Relaxed surfaces of Se30Ta37 (Pm)

Miller indices refer to the conventional cell with roughly a = 23.7 Å, b = 3.4 Å, c = 17.1 Å, beta = 90.3°. A slab's termination, or an adsorbate's site, needn't be the most stable one. Unless it was free, the lattice is the bulk crystal's, which may come from another functional.

A (001) slab (Se30Ta37, net moment 0.5 μB), relaxed in r2SCAN+D4 with the first 21 atoms held:
67
Lattice="3.3929 0 0 0 23.6651 0 0 0 29.0178" pbc="T T F"
Ta 1.696 17.883 11.847
Ta 1.696 21.236 11.805
Ta 1.696 4.396 11.88
Ta 1.696 7.759 11.915
Ta 1.696 11.138 11.911
Ta 1.696 14.513 11.884
Ta 0 22.863 13.43
Ta 0 2.777 13.48
Ta 0 6.078 13.539
Ta 0 9.457 13.541
Ta 0 12.828 13.527
Ta 0 16.192 13.497
Ta 0 19.553 13.457
Se 1.696 0.99 14.507
Se 1.696 14.519 14.728
Se 1.696 17.886 14.689
Se 1.696 21.25 14.667
Se 1.696 4.379 14.753
Se 1.696 7.765 14.753
Se 1.696 11.149 14.764
Ta 0 0.586 16.337
Se 0 22.953 7.449
Se 0 2.697 7.497
Se 0 6.072 7.536
Se 0 12.812 7.538
Se 0 16.188 7.506
Se 0 19.577 7.459
Se 0 9.444 7.553
Ta 1.696 0.979 8.719
Ta 1.696 4.37 8.731
Ta 1.696 14.508 8.743
Ta 1.696 17.892 8.709
Ta 1.696 21.274 8.659
Ta 1.696 7.755 8.775
Ta 1.696 11.132 8.769
Ta 0 2.695 10.326
Ta 0 16.191 10.342
Ta 0 19.564 10.299
Ta 0 22.954 10.287
Ta 0 6.076 10.376
Ta 0 9.448 10.392
Ta 0 12.82 10.376
Ta 1.696 0.987 11.8
Se 1.696 1.809 17.825
Se 0 16.434 17.947
Se 1.696 19.403 17.913
Se 0 22.304 17.875
Se 1.696 13.437 18.034
Se 0 4.687 18.09
Se 0 10.49 18.128
Se 1.696 7.576 18.172
Ta 0 0.63 19.595
Ta 1.696 15.461 19.642
Ta 0 18.459 19.601
Ta 1.696 21.4 19.6
Ta 1.696 3.608 19.721
Ta 0 6.579 19.841
Ta 1.696 9.539 19.837
Ta 0 12.501 19.753
Se 1.696 1.576 21.289
Se 0 16.492 21.287
Se 1.696 19.442 21.282
Se 0 22.367 21.279
Se 0 4.543 21.436
Se 1.696 13.548 21.394
Se 1.696 7.564 21.524
Se 0 10.572 21.481
